Relaxed point defects in Sc5Zr3N8 (R-3m)

Each is one defect in a periodic cell, named by the atoms that it adds and removes. Nearby atoms may have rearranged, and its site needn't be the most stable one. Unless it was free, the lattice is the bulk crystal's, which may come from another functional.

One interstitial F atom (FN32Sc20Zr12), relaxed in PBEsol with the lattice free:
65
Lattice="6.3964 3.6929 -5.2181 6.3964 -3.6929 5.2181 12.7927 -7.3859 -5.2181" pbc="T T T"
N 17.593 -4.615 -9.129
Sc 15.992 -5.539 -7.808
Sc 19.179 -5.529 -7.828
Sc 17.595 -2.785 -7.828
N 15.992 -3.687 -6.532
N 19.184 -3.697 -6.539
N 11.188 -0.927 -6.518
Sc 12.806 -7.379 -5.214
Zr 15.992 -7.354 -5.232
Sc 19.178 -7.379 -5.214
Zr 22.388 -7.392 -5.197
Zr 11.224 -4.619 -5.226
Zr 14.421 -4.632 -5.232
Zr 17.563 -4.632 -5.232
Zr 20.76 -4.619 -5.226
Zr 12.811 -1.87 -5.226
Sc 15.992 -1.861 -5.214
Zr 8.008 0.95 -5.226
N 11.42 -2.9 -3.993
N 9.596 0.26 -3.993
N 14.387 -8.294 -3.927
N 17.597 -8.294 -3.927
N 20.787 -8.308 -3.911
N 12.804 -5.552 -3.927
N 19.18 -5.552 -3.927
N 9.596 -5.531 -3.913
N 15.992 -5.539 -3.898
N 14.409 -2.772 -3.927
N 17.575 -2.772 -3.927
N 6.404 -0.004 -3.913
N 12.787 -0.004 -3.913
F 9.596 -1.846 -3.291
Sc 15.992 -9.207 -2.628
Sc 19.201 -9.222 -2.61
Sc 14.39 -6.464 -2.635
Sc 17.594 -6.464 -2.635
Sc 20.786 -6.478 -2.61
Sc 9.596 -3.761 -2.583
Sc 12.815 -3.705 -2.628
Sc 15.992 -3.689 -2.635
Sc 19.168 -3.705 -2.628
Sc 7.938 -0.889 -2.583
Sc 11.253 -0.889 -2.583
N 15.992 -7.378 -1.3
N 19.196 -7.389 -1.321
N 8.008 -4.614 -1.306
N 11.183 -4.614 -1.306
N 14.399 -4.62 -1.3
N 6.405 -1.837 -1.306
N 12.786 -1.837 -1.306
N 4.803 0.92 -1.314
N 7.992 0.912 -1.306
N 11.199 0.912 -1.306
N 9.596 -1.846 -1.07
Sc 15.992 -5.539 -0.092
Zr 12.776 -5.563 -0.007
Zr 8.002 -2.767 0.021
Zr 11.189 -2.767 0.021
Zr 4.786 -2.743 -0.007
N 14.168 -6.592 1.225
N 9.596 -3.695 1.308
Sc 8.011 -4.612 2.609
Sc 11.18 -4.612 2.609
N 9.596 -5.532 3.897
N 7.991 -2.773 3.904
